Relaxed crystal structures

Zn4SiTe6 (C222), relaxed in r2SCAN+rVV10:
{"group": "C222", "cell": {"a": 6.079, "b": 17.278, "c": 6.09}, "sites": [["Si", "2a", 0, 0, 0], ["Zn", "4g", 0, 0.3363, 0], ["Zn", "4h", 0, 0.1607, 0.5], ["Te", "8l", 0.2558, 0.0733, 0.2535], ["Te", "4k", 0.25, 0.25, 0.7437]]}

Zn4SiPo6 (C222), relaxed in r2SCAN+rVV10:
{"group": "C222", "cell": {"a": 6.262, "b": 17.877, "c": 6.269}, "sites": [["Si", "2a", 0, 0, 0], ["Zn", "4g", 0, 0.3367, 0], ["Zn", "4h", 0, 0.1606, 0.5], ["Po", "8l", 0.2616, 0.0724, 0.2596], ["Po", "4k", 0.25, 0.25, 0.7443]]}

Zn4SiTe6 (P-421m), relaxed in r2SCAN+rVV10:
{"group": "P-42_1m", "cell": {"a": 6.084, "c": 17.299}, "sites": [["Zn", "2a", 0, 0, 0], ["Zn", "4d", 0, 0, 0.3245], ["Zn", "2c", 0, 0.5, 0.4969], ["Si", "2c", 0, 0.5, 0.163], ["Te", "4e", 0.2521, 0.7521, 0.0881], ["Te", "4e", 0.2447, 0.7447, 0.7642], ["Te", "4e", 0.2544, 0.7544, 0.4123]]}

Zn4SiTe6 (P-42m), relaxed in r2SCAN+rVV10:
{"group": "P-42m", "cell": {"a": 6.073, "c": 17.274}, "sites": [["Zn", "2e", 0.5, 0, 0], ["Zn", "4m", 0, 0.5, 0.3238], ["Zn", "1c", 0, 0, 0.5], ["Zn", "1b", 0.5, 0.5, 0.5], ["Si", "2g", 0, 0, 0.1608], ["Te", "4n", 0.2583, 0.2583, 0.0894], ["Te", "4n", 0.2547, 0.2547, 0.7652], ["Te", "4n", 0.2518, 0.2518, 0.4119]]}

Zn4SiTe6 (P21), relaxed in r2SCAN+rVV10:
{"group": "P2_1", "cell": {"a": 8.533, "b": 6.948, "c": 11.018, "beta": 101.2}, "sites": [["Si", "2a", 0.7774, 0.51, 0.1162], ["Zn", "2a", 0.1038, 0.5089, 0.4418], ["Zn", "2a", 0.6162, 0.5106, 0.4403], ["Zn", "2a", 0.442, 0.511, 0.7842], ["Zn", "2a", 0.9535, 0.5124, 0.7919], ["Te", "2a", 0.7705, 0.8741, 0.0947], ["Te", "2a", 0.2755, 0.8685, 0.1004], ["Te", "2a", 0.1106, 0.8864, 0.4372], ["Te", "2a", 0.611, 0.8884, 0.447], ["Te", "2a", 0.4533, 0.8934, 0.7903], ["Te", "2a", 0.9443, 0.8938, 0.7909]]}

Zn4SiTe6 (C222), relaxed in r2SCAN+rVV10:
{"group": "C222", "cell": {"a": 6.082, "b": 51.966, "c": 6.082}, "sites": [["Si", "2a", 0, 0, 0], ["Si", "4h", 0, 0.3915, 0.5], ["Zn", "4g", 0, 0.4458, 0], ["Zn", "4h", 0, 0.0542, 0.5], ["Zn", "4g", 0, 0.3378, 0], ["Zn", "4h", 0, 0.1624, 0.5], ["Zn", "4g", 0, 0.2213, 0], ["Zn", "4h", 0, 0.2798, 0.5], ["Te", "8l", 0.2527, 0.0248, 0.2527], ["Te", "8l", 0.2478, 0.0835, 0.7522], ["Te", "8l", 0.2443, 0.1327, 0.2447], ["Te", "8l", 0.2472, 0.1915, 0.7535], ["Te", "4k", 0.25, 0.25, 0.2529]]}
